Relaxed structures: R-3m RbYS2(10-14) on Cmce FeSi2(201)

2 cells of RbYS2(10-14) on 1 of FeSi2(201), with [1-210] along [010]; the film is strained by +2.5% and −4.9% in the plane and +0.3% along its normal. The learned potential PET-MAD placed the film on the substrate, for up to three pairs of terminations. DFT then relaxed up to 6 Å on each side of the interface, with the rest of the substrate held and the rest of the film rigid, and the same atoms of each slab alone.

The interface (44 Fe, 14 Rb, 28 S, 88 Si and 14 Y atoms), relaxed in r2SCAN+rVV10:
188
Lattice="7.6947 0 0 3.8474 9.1629 0 0 0 56" pbc="T T F"
Si 8.121 2.828 6.515
Si 4.29 2.927 6.645
Fe 7.711 4.967 6.944
Si 2.143 4.276 7.343
Fe 2.405 1.948 7.406
Si 5.611 8.914 7.535
Si 5.966 0.319 7.788
Fe 6.203 2.743 7.828
Si 5.617 4.952 7.787
Fe 7.715 8.722 8.384
Si 8.013 1.473 8.502
Si 3.513 6.104 8.459
Si 7.338 6.448 8.607
Si 4.247 1.79 8.754
Fe 3.864 8.341 8.87
Fe 9.186 5.185 9.364
Si 9.45 7.559 9.363
Si 2.123 2.942 9.472
Si 5.962 8.173 9.831
Si 5.595 3.6 9.889
Fe 5.321 5.963 9.907
Fe 7.704 2.804 10.39
Si 4.206 0.185 10.564
Si 3.487 4.773 10.576
Si 0.346 0.48 10.74
Si 7.358 5.083 10.75
Fe 3.859 2.451 10.959
Fe 10.055 8.437 11.443
Si 5.969 1.658 11.478
Si 9.433 6.226 11.511
Si 1.744 2.302 11.878
Si 5.953 6.85 11.939
Fe 2.359 0.079 11.953
Fe 3.847 6.074 12.444
Si 7.352 3.466 12.611
Si 8.037 8.03 12.638
Si 3.505 3.768 12.801
Si 4.19 8.332 12.828
Fe 7.695 5.725 12.995
Fe 5.332 2.545 13.496
Si 5.59 4.936 13.522
Si 5.952 0.32 13.576
Si 9.799 5.586 13.933
Si 1.743 0.971 13.988
Fe 1.485 3.362 14.013
Fe 3.847 0.182 14.514
Si 7.352 2.139 14.708
Si 4.19 6.738 14.681
Si 3.505 2.44 14.899
Si 8.037 7.039 14.871
Fe 3.847 8.996 15.066
Si 5.59 3.592 15.646
Fe 6.21 5.816 15.566
Si 5.952 8.207 15.592
Si 9.438 8.858 16.003
Si 2.105 4.242 16.058
Fe 10.057 6.634 16.084
Fe 7.695 3.453 16.584
Si 3.505 0.846 16.751
Si 4.19 5.41 16.778
Si 7.352 1.147 16.942
Si 8.037 5.712 16.969
Fe 3.847 3.104 17.136
Fe 5.332 9.087 17.636
Si 1.743 2.316 17.662
Si 5.952 6.863 17.716
Si 5.952 2.966 18.074
Si 9.438 7.513 18.128
Fe 5.332 0.742 18.154
Fe 3.847 6.725 18.654
Si 8.037 4.118 18.821
Si 7.352 8.682 18.849
Si 4.19 4.419 19.012
Si 11.2 8.983 19.039
Fe 7.695 6.376 19.206
Fe 2.362 3.196 19.707
Si 9.799 5.587 19.732
Si 1.743 0.972 19.787
Si 5.59 6.238 20.144
Si 5.952 1.622 20.198
Fe 6.21 4.013 20.224
Fe 3.847 0.833 20.725
Si 8.037 2.79 20.919
Si 3.505 7.389 20.891
Si 4.19 3.092 21.109
Si 7.352 7.69 21.082
Fe 7.695 0.484 21.276
Fe 9.18 6.467 21.777
Si 9.438 8.859 21.803
Si 2.105 4.243 21.857
Si 2.105 0.346 22.214
Si 5.59 4.893 22.268
Fe 5.332 7.285 22.294
Fe 7.695 4.105 22.795
Si 4.19 1.497 22.962
Si 3.505 6.062 22.989
Si 8.037 1.799 23.152
Si 7.352 6.363 23.179
Fe 3.847 3.756 23.346
Fe 6.21 0.581 23.847
Si 5.951 2.989 23.871
Si 9.442 7.517 23.915
Si 1.741 3.611 24.297
Si 5.96 8.155 24.331
Fe 2.357 1.396 24.373
Fe 3.861 7.364 24.828
Si 4.191 0.194 25.044
Si 7.361 4.737 25.072
Si 0.358 0.482 25.237
Si 3.512 5.042 25.244
Fe 7.7 7.03 25.413
Fe 5.353 3.859 25.929
Si 5.974 1.666 25.962
Si 5.611 6.214 25.973
Si 9.802 6.864 26.312
Si 1.747 2.303 26.464
Fe 9.168 4.65 26.457
Fe 3.84 1.506 26.921
Si 4.177 7.972 26.969
Si 7.357 3.385 27.318
Si 8.008 8.351 27.254
Si 3.546 3.752 27.425
Fe 7.713 1.062 27.465
Si 2.111 0.306 27.883
Fe 6.192 7.143 28.045
Si 5.644 4.888 28.121
Si 5.565 0.886 28.192
Si 9.849 5.598 28.428
Fe 10.11 7.923 28.371
Fe 7.794 4.886 29.105
Si 8.112 7.143 29.296
Si 4.427 7.804 29.324
Rb 2.391 1.714 30.916
Rb 6.216 1.623 31.274
S 8.054 4.198 31.346
Y 6.128 6.019 31.29
S 8.052 8.014 31.337
Y 10.009 6.071 31.377
S 4.345 8.116 31.481
S 4.199 4.201 31.576
S 6.14 6.048 34.103
S 9.955 6.073 34.121
Y 4.2 4.149 34.307
Y 8.04 4.143 34.283
Rb 8.01 8.747 34.36
S 2.262 2.227 34.478
S 6.124 2.216 34.516
Rb 4.206 8.732 34.46
S 4.192 4.163 37.081
S 8.039 4.163 37.081
Y 2.267 2.239 37.296
Y 6.114 2.239 37.296
Rb 6.114 6.819 37.298
Rb 9.961 6.819 37.298
S 0.342 0.312 37.517
S 4.189 0.312 37.517
S 2.268 2.283 40.077
S 6.115 2.283 40.077
Y 0.343 0.359 40.292
Y 4.19 0.359 40.292
Rb 4.19 4.939 40.295
Rb 8.037 4.939 40.295
S 6.113 7.596 40.513
S 9.961 7.596 40.513
S 0.344 0.404 43.073
S 4.192 0.404 43.073
Rb 2.266 3.059 43.291
Rb 6.114 3.059 43.291
Y 6.114 7.642 43.288
Y 9.961 7.642 43.288
S 4.189 5.716 43.509
S 8.037 5.716 43.509
S 6.115 7.657 46.1
S 9.962 7.657 46.1
Rb 4.192 1.103 46.302
Rb 8.04 1.103 46.302
Y 4.19 5.758 46.301
Y 8.037 5.758 46.301
S 2.266 3.797 46.391
S 6.113 3.797 46.391
Y 2.266 3.68 49.041
Y 6.114 3.68 49.041
S 4.191 5.635 49.074
S 8.039 5.635 49.074
S 4.191 1.89 49.473
S 8.038 1.89 49.473
Rb 6.119 8.322 49.521
Rb 9.966 8.322 49.521

The strained slab of R-3m RbYS2(10-14) alone (14 Rb, 28 S and 14 Y atoms), relaxed in r2SCAN+rVV10:
56
Lattice="7.6947 0 0 3.8474 9.1629 0 0 0 32" pbc="T T F"
Rb 2.251 1.402 6.772
Rb 6.105 1.402 6.782
S 4.174 7.834 6.823
S 8.023 7.834 6.823
S 4.176 4.089 7.222
S 8.023 4.089 7.222
Y 6.098 6.044 7.255
Y 9.945 6.044 7.255
S 6.098 5.927 9.906
S 9.946 5.927 9.905
Y 4.176 3.967 9.994
Y 8.023 3.966 9.994
Rb 4.181 8.618 9.997
Rb 8.025 8.619 9.996
S 2.252 2.067 10.194
S 6.1 2.067 10.194
S 4.175 4.008 12.788
S 8.023 4.008 12.788
Y 2.251 2.083 13.003
Y 6.098 2.083 13.003
Rb 6.098 6.663 13.006
Rb 9.945 6.663 13.006
S 0.326 0.157 13.224
S 4.173 0.157 13.224
S 2.252 2.128 15.784
S 6.099 2.128 15.784
Y 0.327 0.204 15.999
Y 4.174 0.204 15.999
Rb 4.174 4.784 16.002
Rb 8.021 4.784 16.002
S 6.097 7.44 16.22
S 9.944 7.44 16.22
S 0.328 0.248 18.78
S 4.175 0.248 18.78
Rb 2.25 2.904 18.998
Rb 6.098 2.904 18.998
Y 6.098 7.487 18.995
Y 9.945 7.487 18.995
S 4.173 5.56 19.216
S 8.021 5.56 19.216
S 6.099 7.501 21.807
S 9.946 7.501 21.807
Rb 4.176 0.948 22.009
Rb 8.023 0.948 22.009
Y 4.174 5.603 22.008
Y 8.021 5.603 22.008
S 2.249 3.642 22.098
S 6.097 3.642 22.098
Y 2.25 3.525 24.748
Y 6.098 3.525 24.748
S 4.175 5.479 24.781
S 8.022 5.479 24.781
S 4.175 1.735 25.18
S 8.022 1.735 25.18
Rb 6.103 8.167 25.228
Rb 9.95 8.167 25.228

The interface (44 Fe, 14 Rb, 28 S, 88 Si and 14 Y atoms), relaxed in r2SCAN+rVV10:
188
Lattice="7.6947 0 0 3.8474 9.1629 0 0 0 56" pbc="T T F"
Si 5.837 5.832 6.544
Si 9.46 6.239 6.729
Fe 9.273 8.515 6.833
Fe 3.8 5.427 7.317
Si 7.451 7.404 7.366
Si 8.042 2.841 7.486
Si 4.183 3.132 7.547
Si 3.594 7.711 7.578
Fe 7.625 5.093 7.799
Fe 2.318 1.945 8.338
Si 2.07 4.297 8.274
Si 5.545 8.93 8.357
Si 5.989 0.319 8.739
Si 5.542 4.9 8.75
Fe 6.163 2.693 8.786
Fe 7.675 8.689 9.281
Si 8.005 1.498 9.511
Si 3.477 6.099 9.468
Si 4.186 1.789 9.64
Si 7.331 6.386 9.647
Fe 3.844 8.334 9.896
Si 2.103 2.956 10.417
Fe 9.169 5.183 10.377
Si 9.424 7.57 10.378
Si 5.592 3.563 10.836
Si 5.949 8.197 10.772
Fe 5.329 5.963 10.867
Fe 7.696 2.8 11.389
Si 4.188 0.2 11.52
Si 3.504 4.759 11.554
Si 0.349 0.499 11.736
Si 7.345 5.058 11.749
Fe 3.845 2.452 11.911
Si 5.952 1.665 12.43
Fe 10.057 8.436 12.404
Si 9.438 6.212 12.484
Si 1.743 2.315 12.841
Fe 2.362 0.091 12.921
Si 5.952 6.862 12.895
Fe 3.847 6.074 13.422
Si 7.352 3.466 13.589
Si 8.037 8.03 13.616
Si 3.505 3.768 13.779
Si 4.19 8.332 13.807
Fe 7.695 5.725 13.973
Fe 5.332 2.545 14.474
Si 5.59 4.936 14.5
Si 5.952 0.32 14.554
Si 9.799 5.586 14.911
Si 1.743 0.971 14.966
Fe 1.485 3.362 14.992
Fe 3.847 0.182 15.492
Si 7.352 2.139 15.686
Si 4.19 6.738 15.659
Si 8.037 7.039 15.85
Si 3.505 2.44 15.877
Fe 3.847 8.996 16.044
Fe 6.21 5.816 16.544
Si 5.59 3.592 16.624
Si 5.952 8.207 16.57
Si 2.105 4.242 17.036
Si 9.438 8.858 16.982
Fe 10.057 6.634 17.062
Fe 7.695 3.453 17.562
Si 3.505 0.846 17.729
Si 4.19 5.41 17.756
Si 7.352 1.147 17.92
Si 8.037 5.712 17.947
Fe 3.847 3.104 18.114
Si 1.743 2.316 18.64
Fe 5.332 9.087 18.614
Si 5.952 6.863 18.694
Fe 5.332 0.742 19.132
Si 5.952 2.966 19.052
Si 9.438 7.513 19.106
Fe 3.847 6.725 19.633
Si 8.037 4.118 19.799
Si 7.352 8.682 19.827
Si 4.19 4.419 19.99
Si 11.2 8.983 20.017
Fe 7.695 6.376 20.184
Fe 2.362 3.196 20.685
Si 9.799 5.587 20.71
Si 1.743 0.972 20.765
Si 5.59 6.238 21.122
Si 5.952 1.622 21.176
Fe 6.21 4.013 21.202
Fe 3.847 0.833 21.703
Si 8.037 2.79 21.897
Si 3.505 7.389 21.87
Si 4.19 3.092 22.087
Si 7.352 7.69 22.06
Fe 7.695 0.484 22.254
Si 2.105 4.243 22.835
Fe 9.18 6.467 22.755
Si 9.438 8.859 22.781
Si 2.105 0.346 23.192
Si 5.59 4.893 23.247
Fe 5.332 7.285 23.272
Fe 7.694 4.115 23.767
Si 4.194 1.486 23.942
Si 3.503 6.067 23.95
Si 8.043 1.796 24.134
Si 7.352 6.366 24.17
Fe 3.849 3.754 24.31
Fe 6.221 0.577 24.818
Si 5.958 2.975 24.828
Si 9.435 7.518 24.929
Si 1.743 3.61 25.246
Fe 2.363 1.371 25.33
Si 5.958 8.14 25.335
Fe 3.844 7.399 25.817
Si 7.343 4.772 26.024
Si 4.2 0.141 26.061
Si 3.547 5.097 26.162
Si 0.346 0.449 26.251
Fe 7.714 7.018 26.468
Si 5.977 1.632 26.926
Fe 5.368 3.855 26.858
Si 5.558 6.233 27.017
Fe 9.204 4.603 27.338
Si 1.728 2.252 27.362
Si 9.834 6.748 27.353
Fe 3.873 1.475 27.832
Si 7.336 3.424 28.063
Si 3.46 3.666 28.059
Si 4.064 7.992 28.119
Si 7.982 8.28 28.408
Fe 7.704 1.164 28.488
Si 2.122 0.368 28.841
Fe 6.037 7.266 29.024
Si 5.561 0.96 29.251
S 1.366 1.316 30.745
Y 11.17 8.398 31.069
Rb 3.535 4.096 31.183
Rb 7.381 4.09 31.202
S 5.545 6.687 31.229
S 5.426 1.366 31.43
Y 7.454 8.55 31.352
S 9.276 6.601 31.568
S 3.605 8.553 33.938
Rb 1.64 2.088 34.1
S 7.386 8.581 34.082
Y 5.493 6.651 34.225
Y 9.357 6.661 34.249
Rb 5.54 2.058 34.396
S 3.592 4.717 34.434
S 7.417 4.729 34.444
S 5.512 6.664 37.007
S 9.359 6.664 37.007
Rb 3.587 0.157 37.225
Rb 7.434 0.157 37.225
Y 3.587 4.74 37.222
Y 7.434 4.74 37.222
S 1.662 2.813 37.443
S 5.51 2.813 37.443
S 3.588 4.785 40.003
S 7.435 4.785 40.003
Y 1.663 2.86 40.218
Y 5.511 2.86 40.218
Rb 5.51 7.44 40.221
Rb 9.358 7.44 40.221
S 3.586 0.934 40.439
S 7.434 0.934 40.439
S 1.664 2.905 43
S 5.512 2.905 43
Y 3.587 0.98 43.215
Y 7.434 0.98 43.215
Rb 3.587 5.56 43.218
Rb 7.434 5.56 43.218
S 5.51 8.217 43.436
S 9.357 8.217 43.436
S 3.588 0.995 46.027
S 7.435 0.995 46.027
Rb 1.665 3.604 46.228
Rb 5.512 3.604 46.228
Y 5.51 8.259 46.227
Y 9.358 8.259 46.227
S 3.586 6.298 46.318
S 7.433 6.298 46.318
Y 3.587 6.181 48.967
Y 7.434 6.181 48.967
S 5.511 8.136 49
S 9.359 8.136 49
Rb 3.592 1.66 49.447
Rb 7.439 1.66 49.447
S 5.511 4.391 49.4
S 9.358 4.391 49.4

The interface (44 Fe, 14 Rb, 28 S, 88 Si and 14 Y atoms), relaxed in r2SCAN+rVV10:
188
Lattice="7.6947 0 0 3.8474 9.1629 0 0 0 57.6" pbc="T T F"
Si 8.107 2.829 7.299
Si 7.86 7.175 7.393
Fe 7.649 5.029 7.787
Fe 2.342 1.921 8.197
Si 2.087 4.271 8.168
Si 5.58 8.918 8.315
Si 5.994 0.366 8.645
Si 5.561 4.894 8.613
Fe 6.281 2.698 8.707
Fe 7.719 8.67 9.079
Si 8.064 1.485 9.316
Si 3.512 6.077 9.253
Si 4.237 1.86 9.415
Si 7.289 6.373 9.546
Fe 3.876 8.324 9.679
Fe 9.162 5.176 10.205
Si 9.458 7.549 10.179
Si 2.139 2.937 10.26
Si 5.965 8.184 10.637
Si 5.572 3.582 10.692
Fe 5.318 5.972 10.738
Fe 7.699 2.802 11.196
Si 4.21 0.218 11.322
Si 3.478 4.769 11.383
Si 0.347 0.485 11.543
Si 7.341 5.057 11.605
Fe 3.848 2.452 11.756
Fe 10.053 8.444 12.232
Si 5.963 1.661 12.278
Si 9.428 6.228 12.325
Fe 2.366 0.082 12.743
Si 1.743 2.306 12.675
Si 5.954 6.86 12.751
Fe 3.847 6.074 13.248
Si 7.352 3.466 13.415
Si 8.037 8.03 13.442
Si 3.505 3.768 13.605
Si 4.19 8.332 13.633
Fe 7.695 5.725 13.799
Fe 5.332 2.545 14.3
Si 5.59 4.936 14.326
Si 5.952 0.32 14.38
Si 9.799 5.586 14.737
Si 1.743 0.971 14.792
Fe 1.485 3.362 14.817
Fe 3.847 0.182 15.318
Si 7.352 2.139 15.512
Si 4.19 6.738 15.485
Si 3.505 2.44 15.703
Si 8.037 7.039 15.675
Fe 3.847 8.996 15.87
Fe 6.21 5.816 16.37
Si 5.952 8.207 16.396
Si 5.59 3.592 16.45
Si 9.438 8.858 16.808
Si 2.105 4.242 16.862
Fe 10.057 6.634 16.888
Fe 7.695 3.453 17.388
Si 3.505 0.846 17.555
Si 4.19 5.41 17.582
Si 7.352 1.147 17.746
Si 8.037 5.712 17.773
Fe 3.847 3.104 17.94
Fe 5.332 9.087 18.44
Si 1.743 2.316 18.466
Si 5.952 6.863 18.52
Si 5.952 2.966 18.878
Si 9.438 7.513 18.932
Fe 5.332 0.742 18.958
Fe 3.847 6.725 19.458
Si 8.037 4.118 19.625
Si 7.352 8.682 19.652
Si 4.19 4.419 19.816
Si 11.2 8.983 19.843
Fe 7.695 6.376 20.01
Fe 2.362 3.196 20.511
Si 9.799 5.587 20.536
Si 1.743 0.972 20.591
Si 5.59 6.238 20.948
Si 5.952 1.622 21.002
Fe 6.21 4.013 21.028
Fe 3.847 0.833 21.529
Si 8.037 2.79 21.723
Si 3.505 7.389 21.696
Si 4.19 3.092 21.913
Si 7.352 7.69 21.886
Fe 7.695 0.484 22.08
Fe 9.18 6.467 22.581
Si 9.438 8.859 22.607
Si 2.105 4.243 22.661
Si 2.105 0.346 23.018
Si 5.59 4.893 23.072
Fe 5.332 7.285 23.098
Fe 7.695 4.105 23.599
Si 4.19 1.497 23.766
Si 3.505 6.062 23.793
Si 8.037 1.799 23.956
Si 7.352 6.363 23.983
Fe 3.847 3.756 24.15
Fe 6.216 0.576 24.667
Si 5.95 2.963 24.653
Si 9.438 7.515 24.734
Si 1.74 3.607 25.083
Si 5.95 8.176 25.141
Fe 2.361 1.389 25.179
Fe 3.839 7.386 25.68
Si 7.338 4.773 25.797
Si 4.188 0.175 25.872
Si 3.477 5.062 26.029
Si 0.355 0.448 26.113
Fe 7.703 7.034 26.224
Fe 5.307 3.843 26.665
Si 5.573 6.277 26.707
Si 5.968 1.633 26.788
Fe 9.15 4.658 27.177
Si 9.827 6.896 27.181
Si 1.774 2.266 27.252
Fe 3.882 1.493 27.745
Si 7.319 3.427 27.832
Si 4.21 7.958 28.061
Si 8.064 8.331 28.128
Si 3.489 3.743 28.205
Fe 7.731 1.157 28.4
Si 5.592 4.928 28.689
Fe 6.285 7.116 28.738
Si 2.164 0.282 28.799
Si 5.582 0.9 29.11
Si 9.777 5.515 29.201
Fe 10.039 7.908 29.402
Fe 7.626 4.825 29.527
Si 7.753 2.692 30.073
Si 8.06 6.971 30.163
S 3.51 7.445 31.595
Y 1.597 0.084 31.916
Rb 5.358 4.644 32.05
Y 5.464 0.056 32.182
S 3.541 1.933 32.347
S 7.387 2.028 32.347
S 7.42 7.305 32.281
Rb 9.484 4.629 32.371
S 1.595 0.023 34.806
S 5.507 0.024 34.946
Rb 3.57 6.538 35.011
Y 3.542 1.913 35.108
Y 7.406 1.954 35.178
S 5.465 3.862 35.342
Rb 7.384 6.525 35.282
S 1.632 3.858 35.406
S 3.55 1.914 37.919
S 7.397 1.914 37.919
Y 1.625 3.838 38.135
Y 5.473 3.838 38.135
Rb 5.472 8.421 38.137
Rb 9.32 8.421 38.137
S 3.548 5.765 38.356
S 7.395 5.765 38.356
S 1.626 3.793 40.916
S 5.474 3.793 40.916
Rb 3.549 1.138 41.134
Rb 7.396 1.138 41.134
Y 3.549 5.718 41.131
Y 7.396 5.718 41.131
S 5.472 7.644 41.352
S 9.319 7.644 41.352
S 3.55 5.673 43.912
S 7.397 5.673 43.912
Rb 1.625 3.018 44.13
Rb 5.472 3.018 44.13
Y 5.473 7.598 44.127
Y 9.32 7.598 44.127
S 3.548 0.361 44.348
S 7.395 0.361 44.348
S 5.473 7.583 46.939
S 9.321 7.583 46.939
Y 3.549 0.319 47.139
Y 7.396 0.319 47.139
Rb 3.551 4.974 47.141
Rb 7.398 4.974 47.141
S 1.624 2.28 47.23
S 5.471 2.28 47.23
S 3.55 0.442 49.913
S 7.397 0.442 49.913
Y 1.625 2.397 49.88
Y 5.472 2.397 49.88
S 3.549 4.187 50.312
S 7.396 4.187 50.312
Rb 5.478 6.918 50.36
Rb 9.325 6.918 50.36
